Relaxed structures: Ag(111) on TaN(10−11) (ε-TaN structure)

The metal film is strained to fit the substrate, and the learned potential PET-MAD placed it. DFT then relaxed the substrate's upper half and the film's two nearest planes, with the rest of the film rigid.

The substrate's slab alone (36 N and 36 Ta atoms), relaxed in r2SCAN+rVV10:
72
Lattice="-2.264 4.6691 0 -15.5754 -4.6691 0 0 0 28.9924" pbc="T T F"
N -15.72 -2.95 5.5
N -12.038 1.719 5.5
N -6.091 1.719 5.5
Ta -11.659 -2.812 6.058
Ta -7.976 1.857 6.058
Ta -2.03 1.857 6.058
N -15.56 0.445 6.328
N -9.614 0.445 6.328
N -3.667 0.445 6.328
Ta -14.816 -1.421 6.385
Ta -8.869 -1.421 6.385
Ta -5.187 3.248 6.385
Ta -15.36 -4.6 6.712
Ta -11.678 0.069 6.712
Ta -5.731 0.069 6.712
N -12.992 -1.648 7.314
N -7.045 -1.648 7.314
N -3.363 3.021 7.314
N -13.342 1.048 7.854
N -7.396 1.048 7.854
N -1.449 1.048 7.854
Ta -13.176 -3.505 8.383
Ta -9.494 1.164 8.383
Ta -3.547 1.164 8.383
Ta -16.145 -2.048 8.793
Ta -10.199 -2.048 8.793
N -17.042 -0.227 8.791
N -11.096 -0.227 8.791
N -5.149 -0.227 8.791
Ta -6.516 2.621 8.793
Ta -13.171 -0.623 9.193
Ta -7.224 -0.623 9.193
Ta -3.542 4.046 9.193
N -14.37 -2.333 9.752
N -8.424 -2.334 9.752
N -4.741 2.336 9.752
N -14.773 0.354 10.275
N -8.827 0.354 10.275
N -2.88 0.354 10.275
Ta -14.594 -4.198 10.835
Ta -10.912 0.472 10.835
Ta -4.966 0.472 10.835
Ta -11.634 -2.745 11.234
N -12.509 -0.912 11.237
N -6.562 -0.912 11.237
Ta -7.951 1.924 11.234
Ta -2.005 1.924 11.234
N -2.88 3.757 11.237
Ta -14.593 -1.308 11.644
Ta -8.646 -1.309 11.644
Ta -4.964 3.361 11.644
N -15.8 -3.028 12.174
N -12.117 1.641 12.174
N -6.171 1.641 12.174
N -16.164 -0.305 12.714
N -10.218 -0.305 12.714
N -4.272 -0.305 12.714
Ta -12.379 -0.274 13.316
Ta -6.433 -0.274 13.316
Ta -2.751 4.395 13.316
Ta -12.95 -3.401 13.642
Ta -9.267 1.268 13.642
Ta -3.321 1.268 13.642
N -13.953 -1.66 13.7
N -8.007 -1.66 13.7
N -4.324 3.009 13.7
Ta -16.076 -2.072 13.97
Ta -10.129 -2.072 13.97
Ta -6.447 2.597 13.97
N -13.452 1.032 14.527
N -7.506 1.032 14.527
N -1.56 1.032 14.527

The strained film alone (44 Ag atoms), relaxed in r2SCAN+rVV10:
44
Lattice="-2.264 4.6691 0 -15.5754 -4.6691 0 0 0 28.9924" pbc="T T F"
Ag -14.502 -3.465 16.655
Ag -11.876 -2.191 16.655
Ag -16.947 -1.767 16.655
Ag -9.25 -0.918 16.655
Ag -14.321 -0.494 16.655
Ag -1.553 -0.069 16.655
Ag -6.624 0.355 16.655
Ag -11.695 0.78 16.655
Ag -3.998 1.629 16.655
Ag -9.069 2.053 16.655
Ag -6.443 3.326 16.655
Ag -12.796 -3.634 18.942
Ag -10.17 -2.36 18.942
Ag -15.241 -1.936 18.942
Ag -7.544 -1.087 18.942
Ag -12.615 -0.662 18.942
Ag -17.687 -0.238 18.942
Ag -4.918 0.187 18.942
Ag -9.989 0.611 18.942
Ag -2.292 1.46 18.942
Ag -7.363 1.884 18.942
Ag -4.737 3.158 18.942
Ag -16.148 -3.379 21.22
Ag -8.451 -2.53 21.22
Ag -13.522 -2.106 21.22
Ag -5.825 -1.257 21.22
Ag -10.896 -0.832 21.22
Ag -15.967 -0.408 21.22
Ag -3.199 0.017 21.22
Ag -8.27 0.441 21.22
Ag -13.341 0.865 21.22
Ag -5.644 1.714 21.22
Ag -3.018 2.988 21.22
Ag -14.458 -3.521 23.573
Ag -11.832 -2.247 23.573
Ag -16.903 -1.823 23.573
Ag -9.206 -0.974 23.573
Ag -14.277 -0.549 23.573
Ag -1.509 -0.125 23.573
Ag -6.58 0.3 23.573
Ag -11.651 0.724 23.573
Ag -3.954 1.573 23.573
Ag -9.025 1.997 23.573
Ag -6.399 3.271 23.573
